Relaxed structures from a DFT study of these cases:
- HfCl4 adsorbed on a full inhibitor layer of iodoethane (bound by EtI → C2H5* + I*; 1.7 per nm²) on amorphous HfO2 with 6.7 OH per nm²
- the reaction HfCl4 → HfCl3* + Cl* at a full inhibitor layer of iodoethane (bound by EtI → C2H5* + I*; 1.7 per nm²) on amorphous HfO2 with 6.7 OH per nm²
- the reaction O-H* + HfCl4 → O-HfCl3* + HCl at a full inhibitor layer of iodoethane (bound by EtI → C2H5* + I*; 1.7 per nm²) on amorphous HfO2 with 6.7 OH per nm²
- the reaction [I]* + HfCl4 → Cl* + [I]HfCl3 at a full inhibitor layer of iodoethane (bound by EtI → C2H5* + I*; 1.7 per nm²) on amorphous HfO2 with 6.7 OH per nm²
- HfCl4 adsorbed on a full inhibitor layer of iodoethane (bound by EtI → C2H5* + I*; 1.7 per nm²), less one molecule per cell, on amorphous HfO2 with 6.7 OH per nm²
- the reaction HfCl4 → HfCl3* + Cl* at a full inhibitor layer of iodoethane (bound by EtI → C2H5* + I*; 1.7 per nm²), less one molecule per cell, on amorphous HfO2 with 6.7 OH per nm²
- the reaction O-H* + HfCl4 → O-HfCl3* + HCl at a full inhibitor layer of iodoethane (bound by EtI → C2H5* + I*; 1.7 per nm²), less one molecule per cell, on amorphous HfO2 with 6.7 OH per nm²
- the reaction [I]* + HfCl4 → Cl* + [I]HfCl3* at a full inhibitor layer of iodoethane (bound by EtI → C2H5* + I*; 1.7 per nm²), less one molecule per cell, on amorphous HfO2 with 6.7 OH per nm²

They can include metastable forms and reference structures, such as a clean host or a free molecule. Learned potentials proposed many of the starting structures, and made any amorphous part.

A slab (C2H19Hf28IO63), relaxed in r2SCAN+rVV10 with the first 49 atoms held:
113
Lattice="11.0452 0 0 -0.3012 10.8186 0 0 0 27.5" pbc="T T F"
H 3.936 6.808 6
O 4.147 7.473 6.655
H 0.503 1.544 7.021
H 2.618 3.776 7.005
O 1.034 0.885 7.479
O 1.971 3.436 7.627
H 6.892 8.544 7.691
O 1.544 9.102 7.869
O 9.528 8.735 8.066
Hf 3.057 7.979 8.209
H 4.377 10.627 8.22
O 2.018 6.307 8.3
O 4.565 9.685 8.312
O 6.901 8.257 8.61
Hf -0.088 9.996 8.559
O 10.165 4.413 8.75
Hf 2.333 1.742 8.914
O 4.261 1.958 8.916
Hf 1.026 4.792 8.981
H 6.879 6.044 8.958
O 9.872 0.572 9.287
O 6.962 5.309 9.578
O 7.571 2.533 9.751
Hf 8.725 8.243 9.782
O 1.72 0.124 9.932
Hf 5.617 9.168 10.042
O 1.548 3.061 10.13
Hf 8.717 4.309 10.109
O 3.958 7.954 10.117
Hf 5.618 2.347 10.356
O 9.403 6.454 10.389
O 10.53 9.066 10.431
O 5.564 0.263 10.567
Hf 8.797 1.012 10.78
O 7.66 9.826 10.836
O 0.983 5.385 10.872
O 5.046 4.194 10.951
O 6.887 7.56 10.973
O 9.74 2.813 11.215
Hf 6.206 5.764 11.69
O 1.466 8.172 11.661
Hf 0.733 10.249 11.7
Hf -0.152 6.857 11.828
Hf 0.517 3.438 11.92
O 7.726 4.499 11.956
O 4.279 2.079 12.061
O 6.846 1.814 12.203
Hf 3.387 7.977 12.179
O 5.192 9.052 12.168
O 9.897 0.189 12.297
O 0.955 1.48 12.358
O 4.237 6.133 12.416
O 2.797 10.168 12.543
O 10.263 5.042 12.587
Hf 5.112 0.282 12.67
O 9.417 8.11 12.792
Hf 7.374 8.7 12.758
Hf 4.05 3.922 12.861
O 2.047 4.075 13.135
O 6.815 6.838 13.427
Hf 7.542 3.23 13.492
O 6.637 10.425 13.596
O 5.847 4.163 13.686
O 0.446 9.912 13.71
O 0.446 6.841 13.897
Hf 10.672 1.051 14.013
O 10.912 3.128 14.163
O 3.03 8.113 14.253
O 8.642 1.701 14.442
O 4.385 0.217 14.557
O 3.767 2.726 14.587
Hf 10.297 5.154 14.578
Hf 10.205 8.593 14.745
O 8.309 4.732 14.837
Hf 2.244 10.114 14.763
O 7.92 8.646 14.875
H 5.091 6.115 15.034
O 1.463 1.201 15.068
Hf 1.85 3.278 15.05
O 3.285 5.192 15.246
Hf 7.535 6.61 15.339
Hf 7.555 10.807 15.31
Hf 1.957 6.796 15.392
O 9.63 10.469 15.39
O 9.582 6.819 15.588
O 0.81 4.965 15.801
O 0.993 8.629 15.842
O 5.569 6.187 15.879
Hf 4.556 1.672 16.111
O 6.405 0.979 16.168
O 3.309 0.036 16.756
O 2.762 3.043 16.948
O 5.324 3.379 16.87
Hf 4.224 4.931 17.058
O 2.798 6.706 17.262
O 7.376 9.766 17.31
H 2.638 0.097 17.443
O 7.539 7.134 17.41
H 7.356 8.762 17.372
H 2.35 3.004 17.825
H 6.616 10.125 17.78
H 9.401 7.83 17.989
H 9.187 6.091 18.133
H 6.338 6.534 18.085
H 2.556 7.096 18.104
C 8.686 7.053 18.278
O 5.47 6.101 18.418
H 5.508 5.837 19.342
C 8.284 7.229 19.727
I 3.151 4.39 19.844
H 7.729 8.159 19.869
H 7.67 6.398 20.081
H 9.175 7.269 20.356

A slab (C2H19Hf28IO63), relaxed in r2SCAN+rVV10 with the first 49 atoms held:
113
Lattice="11.0452 0 0 -0.3012 10.8186 0 0 0 27.5" pbc="T T F"
H 3.936 6.808 6
O 4.147 7.473 6.655
H 0.503 1.544 7.021
H 2.618 3.776 7.005
O 1.034 0.885 7.479
O 1.971 3.436 7.627
H 6.892 8.544 7.691
O 1.544 9.102 7.869
O 9.528 8.735 8.066
Hf 3.057 7.979 8.209
H 4.377 10.627 8.22
O 2.018 6.307 8.3
O 4.565 9.685 8.312
O 6.901 8.257 8.61
Hf -0.088 9.996 8.559
O 10.165 4.413 8.75
Hf 2.333 1.742 8.914
O 4.261 1.958 8.916
Hf 1.026 4.792 8.981
H 6.879 6.044 8.958
O 9.872 0.572 9.287
O 6.962 5.309 9.578
O 7.571 2.533 9.751
Hf 8.725 8.243 9.782
O 1.72 0.124 9.932
Hf 5.617 9.168 10.042
O 1.548 3.061 10.13
Hf 8.717 4.309 10.109
O 3.958 7.954 10.117
Hf 5.618 2.347 10.356
O 9.403 6.454 10.389
O 10.53 9.066 10.431
O 5.564 0.263 10.567
Hf 8.797 1.012 10.78
O 7.66 9.826 10.836
O 0.983 5.385 10.872
O 5.046 4.194 10.951
O 6.887 7.56 10.973
O 9.74 2.813 11.215
Hf 6.206 5.764 11.69
O 1.466 8.172 11.661
Hf 0.733 10.249 11.7
Hf -0.152 6.857 11.828
Hf 0.517 3.438 11.92
O 7.726 4.499 11.956
O 4.279 2.079 12.061
O 6.846 1.814 12.203
Hf 3.387 7.977 12.179
O 5.192 9.052 12.168
O 9.968 0.184 12.261
O 1.004 1.496 12.36
O 4.177 6.139 12.356
O 10.281 5.046 12.601
O 2.784 10.189 12.575
Hf 5.152 0.309 12.651
Hf 4.034 3.945 12.802
O 9.409 8.114 12.818
Hf 7.38 8.692 12.753
O 2.057 4.091 13.152
O 6.786 6.878 13.45
O 6.703 10.464 13.494
Hf 7.433 3.167 13.597
O 5.787 4.371 13.611
O 0.438 9.911 13.735
O 0.418 6.851 13.92
Hf 10.755 1.065 13.994
O -0.053 3.148 14.186
O 8.828 1.77 14.311
O 3.008 8.098 14.258
O 4.463 0.091 14.559
O 3.829 2.749 14.599
Hf 10.273 5.139 14.588
O 8.297 4.725 14.847
Hf 10.152 8.624 14.758
Hf 2.255 10.094 14.76
O 7.884 8.729 14.902
O 6.466 1.92 14.992
H 5.598 5.177 14.997
O 1.525 1.212 15.087
Hf 1.892 3.312 15.066
Hf 7.824 0.201 15.161
O 3.243 5.174 15.304
Hf 7.509 6.661 15.353
Hf 1.92 6.821 15.388
O 9.557 10.528 15.377
O 9.536 6.839 15.601
O 0.798 4.981 15.834
O 5.758 5.632 15.882
O 0.974 8.622 15.868
Hf 4.715 1.578 15.952
O 6.425 0.159 16.732
O 3.08 10.814 16.702
O 2.953 3.036 16.947
H 6.357 3.393 17.121
Hf 4.159 4.95 17.072
O 5.414 3.212 17.195
O 2.948 6.75 17.227
H 5.876 10.167 17.188
O 7.259 7.277 17.314
H 2.72 0.145 17.385
H 8.654 8.785 17.486
H 2.568 2.924 17.832
H 6.306 6.602 18.012
H 2.749 7.165 18.07
C 8.124 8.063 18.123
H 9.745 6.648 18.187
O 5.504 5.996 18.394
H 7.51 8.649 18.82
C 9.116 7.206 18.882
H 5.36 6.029 19.343
H 8.597 6.497 19.53
H 9.76 7.828 19.506
I 2.948 4.541 19.81

A slab (C2Cl4H19Hf29IO63), relaxed in r2SCAN+rVV10 with the first 49 atoms held:
118
Lattice="11.0452 0 0 -0.3012 10.8186 0 0 0 30" pbc="T T F"
H 3.936 6.808 6
O 4.147 7.473 6.655
H 0.503 1.544 7.021
H 2.618 3.776 7.005
O 1.034 0.885 7.479
O 1.971 3.436 7.627
H 6.892 8.544 7.691
O 1.544 9.102 7.87
O 9.528 8.735 8.066
Hf 3.057 7.979 8.209
H 4.377 10.627 8.22
O 2.018 6.307 8.3
O 4.565 9.685 8.312
O 6.901 8.257 8.61
Hf -0.088 9.996 8.559
O 10.165 4.413 8.75
Hf 2.333 1.742 8.914
O 4.261 1.958 8.916
Hf 1.026 4.792 8.981
H 6.879 6.044 8.958
O 9.872 0.572 9.287
O 6.962 5.309 9.578
O 7.571 2.533 9.751
Hf 8.725 8.243 9.782
O 1.72 0.124 9.932
Hf 5.617 9.168 10.042
O 1.548 3.061 10.13
Hf 8.717 4.309 10.109
O 3.958 7.954 10.117
Hf 5.618 2.347 10.356
O 9.403 6.454 10.389
O 10.53 9.066 10.431
O 5.564 0.263 10.567
Hf 8.797 1.012 10.78
O 7.66 9.826 10.836
O 0.983 5.385 10.872
O 5.046 4.194 10.951
O 6.887 7.56 10.973
O 9.74 2.813 11.216
Hf 6.206 5.764 11.69
O 1.466 8.172 11.661
Hf 0.733 10.249 11.7
Hf -0.152 6.857 11.828
Hf 0.517 3.438 11.92
O 7.726 4.499 11.956
O 4.279 2.079 12.061
O 6.846 1.814 12.203
Hf 3.387 7.977 12.179
O 5.192 9.052 12.168
O 9.941 0.18 12.272
O 0.987 1.484 12.333
O 4.216 6.126 12.383
O 10.278 5.042 12.604
O 2.81 10.171 12.552
Hf 5.136 0.281 12.675
Hf 4.036 3.919 12.831
O 9.405 8.103 12.801
Hf 7.364 8.724 12.768
O 2.056 4.074 13.145
O 6.775 6.908 13.444
Hf 7.512 3.238 13.503
O 6.634 10.446 13.613
O 5.818 4.234 13.655
O 0.44 9.902 13.705
O 0.418 6.841 13.91
Hf 10.756 1.077 13.975
O 10.952 3.14 14.153
O 3.016 8.079 14.237
O 8.738 1.699 14.319
O 4.423 0.149 14.598
O 3.811 2.738 14.616
Hf 10.262 5.13 14.61
O 8.254 4.801 14.7
Hf 10.202 8.558 14.736
Hf 2.236 10.038 14.735
O 7.97 8.75 14.915
O 1.51 1.23 15.023
H 5.473 5.388 15.001
Hf 1.873 3.312 15.073
Hf 7.969 0.112 15.287
O 3.261 5.137 15.313
Hf 7.524 6.676 15.366
Hf 1.958 6.776 15.403
O 9.721 10.518 15.433
O 9.563 6.816 15.61
O 6.484 1.474 15.773
O 0.819 4.987 15.811
O 0.98 8.589 15.83
O 5.692 5.833 15.851
Hf 4.447 1.543 16.094
O 2.858 10.711 16.636
H 10.495 10.805 16.838
O 2.889 2.966 16.947
O 5.473 3.347 17.061
Hf 4.208 4.943 17.111
Cl 9.144 3.461 17.184
O 2.98 6.786 17.2
O 7.373 7.203 17.328
O 8.092 0.497 17.397
H 2.208 10.748 17.35
H 8.891 8.582 17.566
Hf 7.051 2.335 17.733
H 2.497 2.879 17.837
H 8.909 0.319 17.888
H 6.351 6.555 18.03
H 2.844 7.272 18.018
Cl 0.174 0.204 18.098
C 8.278 7.905 18.178
H 9.778 6.362 18.269
O 5.508 6.05 18.423
Cl 5.223 0.754 18.502
C 9.167 6.957 18.95
H 7.688 8.537 18.852
H 5.647 5.725 19.32
H 8.575 6.27 19.558
H 9.829 7.517 19.613
I 2.979 4.483 19.738
Cl 7.186 3.135 19.958

A slab (C2Cl3H18Hf29IO63), relaxed in r2SCAN+rVV10 with the first 49 atoms held:
116
Lattice="11.0452 0 0 -0.3012 10.8186 0 0 0 30" pbc="T T F"
H 3.936 6.808 6
O 4.147 7.473 6.655
H 0.503 1.544 7.021
H 2.618 3.776 7.005
O 1.034 0.885 7.479
O 1.971 3.436 7.627
H 6.892 8.544 7.691
O 1.544 9.102 7.87
O 9.528 8.735 8.066
Hf 3.057 7.979 8.209
H 4.377 10.627 8.22
O 2.018 6.307 8.3
O 4.565 9.685 8.312
O 6.901 8.257 8.61
Hf -0.088 9.996 8.559
O 10.165 4.413 8.75
Hf 2.333 1.742 8.914
O 4.261 1.958 8.916
Hf 1.026 4.792 8.981
H 6.879 6.044 8.958
O 9.872 0.572 9.287
O 6.962 5.309 9.578
O 7.571 2.533 9.751
Hf 8.725 8.243 9.782
O 1.72 0.124 9.932
Hf 5.617 9.168 10.042
O 1.548 3.061 10.13
Hf 8.717 4.309 10.109
O 3.958 7.954 10.117
Hf 5.618 2.347 10.356
O 9.403 6.454 10.389
O 10.53 9.066 10.431
O 5.564 0.263 10.567
Hf 8.797 1.012 10.78
O 7.66 9.826 10.836
O 0.983 5.385 10.872
O 5.046 4.194 10.951
O 6.887 7.56 10.973
O 9.74 2.813 11.216
Hf 6.206 5.764 11.69
O 1.466 8.172 11.661
Hf 0.733 10.249 11.7
Hf -0.152 6.857 11.828
Hf 0.517 3.438 11.92
O 7.726 4.499 11.956
O 4.279 2.079 12.061
O 6.846 1.814 12.203
Hf 3.387 7.977 12.179
O 5.192 9.052 12.168
O 9.956 0.184 12.26
O 0.996 1.487 12.34
O 4.215 6.126 12.38
O 10.277 5.042 12.605
O 2.815 10.17 12.555
Hf 5.136 0.28 12.671
Hf 4.039 3.921 12.828
O 9.404 8.107 12.808
Hf 7.362 8.716 12.768
O 2.059 4.074 13.145
O 6.78 6.893 13.438
Hf 7.516 3.238 13.499
O 6.638 10.446 13.6
O 5.82 4.235 13.658
O 0.452 9.897 13.705
O 0.427 6.837 13.91
Hf 10.755 1.07 13.984
O -0.088 3.141 14.158
O 3.017 8.083 14.24
O 8.735 1.708 14.31
O 4.423 0.159 14.599
O 3.819 2.741 14.618
Hf 10.268 5.132 14.611
O 8.261 4.791 14.714
Hf 10.198 8.574 14.744
Hf 2.235 10.041 14.738
O 7.937 8.729 14.922
O 1.52 1.229 15.035
H 5.483 5.38 14.993
Hf 1.875 3.312 15.068
Hf 7.976 0.1 15.268
O 3.262 5.142 15.304
Hf 7.528 6.67 15.366
Hf 1.956 6.78 15.4
O 9.684 10.502 15.361
O 9.567 6.819 15.61
O 6.492 1.474 15.785
O 0.823 4.985 15.816
O 5.692 5.83 15.845
O 0.986 8.593 15.842
Hf 4.459 1.55 16.09
O 2.891 10.7 16.644
O 2.902 2.973 16.946
O 5.489 3.351 17.065
Hf 4.211 4.944 17.095
Cl 9.19 3.416 17.197
O 2.981 6.773 17.205
O 7.385 7.165 17.339
O 8.118 0.484 17.387
H 2.339 10.66 17.429
H 8.897 8.542 17.593
Hf 7.065 2.333 17.722
H 8.965 0.313 17.813
H 2.53 2.916 17.848
H 6.35 6.53 18.034
H 2.843 7.233 18.037
C 8.284 7.857 18.197
H 9.794 6.32 18.27
O 5.5 6.043 18.431
Cl 5.249 0.755 18.515
H 7.692 8.477 18.881
C 9.174 6.897 18.958
H 5.67 5.659 19.3
H 8.579 6.196 19.546
H 9.826 7.445 19.641
I 2.974 4.469 19.741
Cl 7.189 3.171 19.942

A slab (C2Cl4H19Hf29IO63), relaxed in r2SCAN+rVV10 with the first 49 atoms held:
118
Lattice="11.0452 0 0 -0.3012 10.8186 0 0 0 30" pbc="T T F"
H 3.936 6.808 6
O 4.147 7.473 6.655
H 0.503 1.544 7.021
H 2.618 3.776 7.005
O 1.034 0.885 7.479
O 1.971 3.436 7.627
H 6.892 8.544 7.691
O 1.544 9.102 7.87
O 9.528 8.735 8.066
Hf 3.057 7.979 8.209
H 4.377 10.627 8.22
O 2.018 6.307 8.3
O 4.565 9.685 8.312
O 6.901 8.257 8.61
Hf -0.088 9.996 8.559
O 10.165 4.413 8.75
Hf 2.333 1.742 8.914
O 4.261 1.958 8.916
Hf 1.026 4.792 8.981
H 6.879 6.044 8.958
O 9.872 0.572 9.287
O 6.962 5.309 9.578
O 7.571 2.533 9.751
Hf 8.725 8.243 9.782
O 1.72 0.124 9.932
Hf 5.617 9.168 10.042
O 1.548 3.061 10.13
Hf 8.717 4.309 10.109
O 3.958 7.954 10.117
Hf 5.618 2.347 10.356
O 9.403 6.454 10.389
O 10.53 9.066 10.431
O 5.564 0.263 10.567
Hf 8.797 1.012 10.78
O 7.66 9.826 10.836
O 0.983 5.385 10.872
O 5.046 4.194 10.951
O 6.887 7.56 10.973
O 9.74 2.813 11.216
Hf 6.206 5.764 11.69
O 1.466 8.172 11.661
Hf 0.733 10.249 11.7
Hf -0.152 6.857 11.828
Hf 0.517 3.438 11.92
O 7.726 4.499 11.956
O 4.279 2.079 12.061
O 6.846 1.814 12.203
Hf 3.387 7.977 12.179
O 5.192 9.052 12.168
O 10.016 0.194 12.227
O 4.164 6.139 12.34
O 1.03 1.514 12.386
O 10.291 5.038 12.613
O 2.77 10.181 12.587
Hf 5.212 0.314 12.661
Hf 4.011 3.965 12.758
O 9.391 8.118 12.807
Hf 7.35 8.709 12.804
O 2.03 4.128 13.173
O 6.74 6.885 13.476
Hf 7.433 3.164 13.598
O 5.771 4.365 13.579
O 6.674 10.456 13.62
O 0.431 9.907 13.719
O 0.395 6.867 13.915
Hf 10.766 1.066 13.99
O 8.822 1.734 14.192
O -0.034 3.136 14.239
O 3.006 8.101 14.24
O 3.814 2.845 14.537
O 4.404 0.104 14.565
Hf 10.269 5.118 14.601
Hf 10.11 8.591 14.738
Hf 2.214 10.086 14.708
O 8.299 4.701 14.811
O 7.907 8.676 14.929
O 6.44 1.938 15.03
H 5.588 5.023 15.034
O 1.615 1.205 15.133
Hf 1.903 3.368 15.086
Hf 7.914 0.268 15.326
O 3.206 5.236 15.325
O 9.589 10.503 15.305
Hf 7.499 6.597 15.372
Hf 1.883 6.87 15.372
O 9.524 6.801 15.601
Hf 4.665 1.63 15.829
O 0.98 8.661 15.849
O 0.803 5.014 15.852
O 5.777 5.413 15.944
H 5.627 9.588 16.407
O 5.947 10.446 16.721
O 3.237 3.117 16.929
O 3.577 0.064 16.969
Hf 4.06 5.178 17.121
O 3.103 6.995 17.098
Cl 8.565 1.61 17.338
O 7.224 7.197 17.301
H 2.795 0.304 17.488
H 8.591 8.737 17.481
O 5.569 1.97 17.738
H 6.547 2.114 17.686
H 2.958 2.877 17.834
H 3.161 7.609 17.851
H 6.379 6.406 18.033
C 8.071 8.014 18.122
H 9.712 6.613 18.227
O 5.642 5.737 18.443
Hf 5.214 0.111 18.645
H 7.432 8.589 18.798
C 9.062 7.176 18.899
Cl 4.543 8.603 19.143
H 5.415 5.964 19.352
H 9.686 7.821 19.521
I 2.685 4.837 19.631
H 8.547 6.472 19.555
Cl 3.342 0.963 19.821
Cl 6.923 0.351 20.201

A slab (C2H19Hf28IO63), relaxed in r2SCAN+rVV10 with the first 49 atoms held:
113
Lattice="11.0452 0 0 -0.3012 10.8186 0 0 0 27.5" pbc="T T F"
H 3.936 6.808 6
O 4.147 7.473 6.655
H 0.503 1.544 7.021
H 2.618 3.776 7.005
O 1.034 0.885 7.479
O 1.971 3.436 7.627
H 6.892 8.544 7.691
O 1.544 9.102 7.869
O 9.528 8.735 8.066
Hf 3.057 7.979 8.209
H 4.377 10.627 8.22
O 2.018 6.307 8.3
O 4.565 9.685 8.312
O 6.901 8.257 8.61
Hf -0.088 9.996 8.559
O 10.165 4.413 8.75
Hf 2.333 1.742 8.914
O 4.261 1.958 8.916
Hf 1.026 4.792 8.981
H 6.879 6.044 8.958
O 9.872 0.572 9.287
O 6.962 5.309 9.578
O 7.571 2.533 9.751
Hf 8.725 8.243 9.782
O 1.72 0.124 9.932
Hf 5.617 9.168 10.042
O 1.548 3.061 10.13
Hf 8.717 4.309 10.109
O 3.958 7.954 10.117
Hf 5.618 2.347 10.356
O 9.403 6.454 10.389
O 10.53 9.066 10.431
O 5.564 0.263 10.567
Hf 8.797 1.012 10.78
O 7.66 9.826 10.836
O 0.983 5.385 10.872
O 5.046 4.194 10.951
O 6.887 7.56 10.973
O 9.74 2.813 11.215
Hf 6.206 5.764 11.69
O 1.466 8.172 11.661
Hf 0.733 10.249 11.7
Hf -0.152 6.857 11.828
Hf 0.517 3.438 11.92
O 7.726 4.499 11.956
O 4.279 2.079 12.061
O 6.846 1.814 12.203
Hf 3.387 7.977 12.179
O 5.192 9.052 12.168
O 9.971 0.183 12.259
O 1.005 1.497 12.361
O 4.177 6.139 12.355
O 10.283 5.047 12.605
O 2.786 10.19 12.573
Hf 5.146 0.306 12.65
Hf 4.036 3.944 12.802
O 9.41 8.113 12.817
Hf 7.379 8.694 12.751
O 2.058 4.091 13.151
O 6.782 6.881 13.451
O 6.7 10.464 13.492
Hf 7.435 3.166 13.596
O 5.788 4.37 13.612
O 0.44 9.911 13.736
O 0.415 6.856 13.924
Hf 10.758 1.065 13.995
O -0.051 3.149 14.19
O 8.83 1.77 14.305
O 3.01 8.097 14.255
O 4.464 0.089 14.561
O 3.832 2.749 14.603
Hf 10.273 5.142 14.592
O 8.298 4.725 14.847
Hf 10.15 8.622 14.757
Hf 2.252 10.095 14.764
O 7.89 8.733 14.892
O 6.471 1.92 14.997
H 5.609 5.164 14.998
O 1.528 1.211 15.087
Hf 1.893 3.314 15.066
Hf 7.827 0.201 15.157
O 3.247 5.175 15.301
Hf 7.507 6.665 15.352
Hf 1.924 6.823 15.388
O 9.561 10.53 15.376
O 9.533 6.841 15.611
O 0.802 4.985 15.832
O 5.766 5.62 15.885
O 0.982 8.625 15.869
Hf 4.719 1.575 15.951
O 6.428 0.148 16.728
O 3.082 10.815 16.706
O 2.947 3.041 16.95
H 6.355 3.385 17.138
Hf 4.161 4.946 17.066
O 5.411 3.204 17.202
O 2.963 6.754 17.223
H 5.872 10.149 17.167
O 7.24 7.328 17.294
H 2.725 0.145 17.391
H 8.307 9.082 17.483
H 2.561 2.931 17.835
H 6.279 6.611 18.022
H 2.754 7.16 18.068
C 8.107 8.161 18.05
H 9.072 7.658 18.188
O 5.524 5.974 18.397
H 5.316 6.094 19.328
H 6.53 9.004 19.271
C 7.498 8.51 19.392
I 2.958 4.562 19.812
H 8.155 9.186 19.942
H 7.356 7.615 20.002

A slab (C2Cl4H19Hf29IO63), relaxed in r2SCAN+rVV10 with the first 49 atoms held:
118
Lattice="11.0452 0 0 -0.3012 10.8186 0 0 0 30" pbc="T T F"
H 3.936 6.808 6
O 4.147 7.473 6.655
H 0.503 1.544 7.021
H 2.618 3.776 7.005
O 1.034 0.885 7.479
O 1.971 3.436 7.627
H 6.892 8.544 7.691
O 1.544 9.102 7.87
O 9.528 8.735 8.066
Hf 3.057 7.979 8.209
H 4.377 10.627 8.22
O 2.018 6.307 8.3
O 4.565 9.685 8.312
O 6.901 8.257 8.61
Hf -0.088 9.996 8.559
O 10.165 4.413 8.75
Hf 2.333 1.742 8.914
O 4.261 1.958 8.916
Hf 1.026 4.792 8.981
H 6.879 6.044 8.958
O 9.872 0.572 9.287
O 6.962 5.309 9.578
O 7.571 2.533 9.751
Hf 8.725 8.243 9.782
O 1.72 0.124 9.932
Hf 5.617 9.168 10.042
O 1.548 3.061 10.13
Hf 8.717 4.309 10.109
O 3.958 7.954 10.117
Hf 5.618 2.347 10.356
O 9.403 6.454 10.389
O 10.53 9.066 10.431
O 5.564 0.263 10.567
Hf 8.797 1.012 10.78
O 7.66 9.826 10.836
O 0.983 5.385 10.872
O 5.046 4.194 10.951
O 6.887 7.56 10.973
O 9.74 2.813 11.216
Hf 6.206 5.764 11.69
O 1.466 8.172 11.661
Hf 0.733 10.249 11.7
Hf -0.152 6.857 11.828
Hf 0.517 3.438 11.92
O 7.726 4.499 11.956
O 4.279 2.079 12.061
O 6.846 1.814 12.203
Hf 3.387 7.977 12.179
O 5.192 9.052 12.168
O 9.954 0.184 12.27
O 0.975 1.502 12.342
O 4.16 6.134 12.359
Hf 5.167 0.313 12.647
O 10.3 5.048 12.637
O 2.788 10.19 12.564
Hf 4.012 3.931 12.798
O 9.429 8.105 12.823
Hf 7.388 8.704 12.753
O 2.041 4.036 13.196
O 6.77 6.904 13.457
O 6.71 10.475 13.494
Hf 7.442 3.177 13.589
O 5.778 4.378 13.587
O 0.434 9.915 13.718
Hf 10.76 1.073 13.992
O 0.459 6.799 13.975
O 8.846 1.788 14.273
O -0.031 3.177 14.281
O 3.034 8.101 14.255
O 4.483 0.124 14.546
O 3.864 2.78 14.607
Hf 10.258 5.14 14.635
O 8.293 4.783 14.725
Hf 2.276 10.132 14.735
Hf 10.15 8.648 14.763
H 5.655 5.097 14.902
O 7.902 8.76 14.881
O 1.621 1.184 14.968
O 6.505 1.946 15.002
Hf 1.905 3.236 15.145
Hf 7.841 0.23 15.155
O 3.066 5.123 15.378
Hf 7.486 6.7 15.358
Hf 1.952 6.932 15.435
O 9.573 10.552 15.37
O 9.513 6.876 15.591
O 5.753 5.583 15.801
O 0.999 8.697 15.843
Hf 4.761 1.576 15.973
O 0.651 5.059 16.198
O 6.41 0.15 16.702
O 3.109 10.783 16.685
O 3.135 2.881 16.916
Hf 4.215 4.918 17
O 3.252 6.9 17.092
H 5.839 10.131 17.097
O 5.495 3.215 17.229
H 6.443 3.399 17.245
O 6.92 7.477 17.203
H 2.76 0.039 17.392
Cl 0.265 2.394 17.412
H 7.949 9.242 17.498
H 2.679 2.66 17.738
Cl 8.779 4.801 17.789
H 3.121 7.407 17.899
H 6.151 6.647 17.95
C 7.77 8.29 18.015
H 8.74 7.803 18.131
Hf 0.088 4.753 18.237
O 5.501 5.907 18.421
I 0.327 7.441 18.987
Cl 2.645 4.669 19.069
H 5.238 6.183 19.302
H 6.155 8.976 19.289
C 7.159 8.55 19.374
H 7.779 9.254 19.931
H 7.107 7.629 19.96
Cl 10.755 3.893 20.404
